Relaxed structures: R-3m MgB9N(0001) on P63/mmc WSe2(0001)

1 cell of MgB9N(0001) on 3 of WSe2(0001), with [11-20] along [1-100]; the film is strained by +4.4% and +4.4% in the plane and −2.1% along its normal. The learned potential PET-MAD placed the film on the substrate, for up to three pairs of terminations. DFT then relaxed up to 6 Å on each side of the interface, with the rest of the substrate held and the rest of the film rigid, and the same atoms of each slab alone.

The interface (54 B, 6 Mg, 6 N, 24 Se and 12 W atoms), relaxed in r2SCAN+rVV10:
102
Lattice="0 5.7146 0 -4.949 -2.8573 0 0 0 57.6" pbc="T T F"
Se -4.942 0.946 6.958
Se -1.643 0.946 6.958
Se -3.293 3.803 6.958
W -4.945 -0.959 8.621
W -3.296 1.898 8.621
W -1.646 4.755 8.621
Se -4.945 0.945 10.282
Se -1.646 0.945 10.282
Se -3.295 3.802 10.282
Se -1.65 -0.952 13.598
Se -3.299 1.905 13.598
Se 0 1.905 13.598
W -3.299 -1.905 15.264
W -1.65 0.952 15.264
W 0 3.81 15.264
Se -1.65 -0.952 16.93
Se -3.299 1.905 16.93
Se 0 1.905 16.93
Se -3.299 -1.905 20.14
Se -1.65 0.952 20.14
Se 0 3.81 20.14
W -1.65 -0.952 21.806
W -3.299 1.905 21.806
W 0 1.905 21.806
Se -3.299 -1.905 23.472
Se -1.65 0.952 23.472
Se 0 3.81 23.472
Se -1.719 -0.91 26.732
Se -3.365 1.943 26.703
Se -0.073 1.937 26.702
W -3.391 -1.879 28.377
W -1.722 1.023 28.392
W -0.046 3.825 28.369
Se -1.708 -0.909 30.012
Se -3.378 1.942 30.061
Se -0.071 1.948 30.09
Mg -2.881 -0.951 32.522
B -2.891 1.887 32.452
B -1.507 1.05 32.739
B -1.508 2.737 32.736
B -0.715 -0.039 33.729
B -4.097 1.895 33.691
B -0.715 3.831 33.727
N -3.477 -0.962 34.511
B -4.256 -2.302 34.769
B -1.936 -0.962 34.824
B -4.259 0.377 34.768
B -1.044 0.56 35.424
B -3.386 1.893 35.397
B -1.048 3.23 35.423
N -1.831 1.895 35.738
B -4.596 0.981 36.44
B -4.592 2.805 36.439
B -1.222 4.755 36.454
B -3.979 -1.852 37.645
B -2.452 -0.954 37.643
B -3.993 -0.083 37.644
Mg -1.831 1.889 37.842
Mg -0.182 4.747 38.869
B -4.496 -0.968 39.066
B -2.968 -0.075 39.067
B -2.959 3.867 39.065
B -2.353 0.981 40.264
B -0.771 1.89 40.263
B -2.349 2.808 40.263
N -0.175 4.75 40.968
B -0.952 0.375 41.291
B -3.575 1.898 41.29
B -0.947 3.406 41.291
B -2.705 0.38 41.935
B -0.075 1.889 41.934
B -2.697 3.411 41.935
N -3.474 -0.963 42.258
B -1.301 0.979 42.961
B -2.878 1.899 42.962
B -1.295 2.805 42.962
B -0.694 -0.083 44.158
B -4.102 1.904 44.157
B -0.679 3.862 44.159
Mg -3.481 -0.968 44.356
Mg -1.831 1.889 45.383
B -4.608 1.01 45.58
B -4.618 2.782 45.582
B -1.196 4.747 45.58
B -3.999 -1.876 46.78
B -2.426 -0.965 46.764
B -3.997 -0.049 46.778
N -1.815 1.892 47.485
B -2.595 0.555 47.822
B -0.264 1.896 47.833
B -2.594 3.228 47.823
B -1.717 -0.964 48.394
B -4.342 -2.479 48.456
B -4.341 0.551 48.456
N -0.172 4.75 48.701
B -4.494 -0.964 49.531
B -2.948 -0.06 49.524
B -2.948 3.849 49.525
B -2.247 1.087 50.576
B -0.841 1.895 50.62
B -2.245 2.701 50.574
Mg -0.83 4.747 50.655

The strained slab of R-3m MgB9N(0001) alone (54 B, 6 Mg and 6 N atoms), relaxed in r2SCAN+rVV10:
66
Lattice="0 5.7146 0 -4.949 -2.8573 0 0 0 32" pbc="T T F"
Mg -3.774 -0.476 6.901
B -1.346 1.033 6.914
B -2.763 1.767 7.096
B -1.276 2.626 7.098
B -0.725 -0.041 8.101
B -4.095 1.934 8.107
B -0.751 3.864 8.106
N -3.509 -0.934 8.906
B -4.274 -2.281 9.166
B -1.96 -0.946 9.164
B -4.278 0.396 9.208
B -1.074 0.563 9.796
B -3.403 1.926 9.808
B -1.093 3.259 9.806
N -1.854 1.91 10.123
B -4.636 1.01 10.844
B -4.629 2.826 10.832
B -1.259 4.777 10.831
B -4.01 -1.832 12.032
B -2.483 -0.934 12.031
B -4.024 -0.063 12.032
Mg -1.862 1.909 12.229
Mg -0.213 4.767 13.257
B -4.527 -0.948 13.454
B -2.999 -0.055 13.455
B -2.99 3.887 13.453
B -2.385 1.001 14.652
B -0.802 1.91 14.651
B -2.38 2.828 14.651
N -0.206 4.77 15.355
B -0.984 0.395 15.678
B -3.606 1.918 15.678
B -0.978 3.426 15.679
B -2.736 0.4 16.323
B -0.106 1.909 16.322
B -2.728 3.431 16.323
N -3.506 -0.943 16.646
B -1.332 0.999 17.349
B -2.909 1.919 17.349
B -1.326 2.825 17.349
B -0.725 -0.063 18.546
B -4.133 1.924 18.545
B -0.711 3.882 18.547
Mg -3.512 -0.948 18.744
Mg -1.863 1.909 19.771
B -4.64 1.03 19.967
B -4.649 2.802 19.969
B -1.228 4.766 19.968
B -4.03 -1.856 21.167
B -2.458 -0.945 21.151
B -4.028 -0.029 21.166
N -1.847 1.912 21.872
B -2.626 0.575 22.21
B -0.295 1.916 22.221
B -2.625 3.248 22.21
B -4.374 -2.459 22.843
B -1.748 -0.944 22.782
B -4.372 0.571 22.844
N -0.204 4.77 23.089
B -4.525 -0.944 23.919
B -2.979 -0.04 23.912
B -2.979 3.869 23.913
B -2.279 1.107 24.964
B -0.873 1.915 25.008
B -2.276 2.721 24.962
Mg -0.861 4.767 25.043
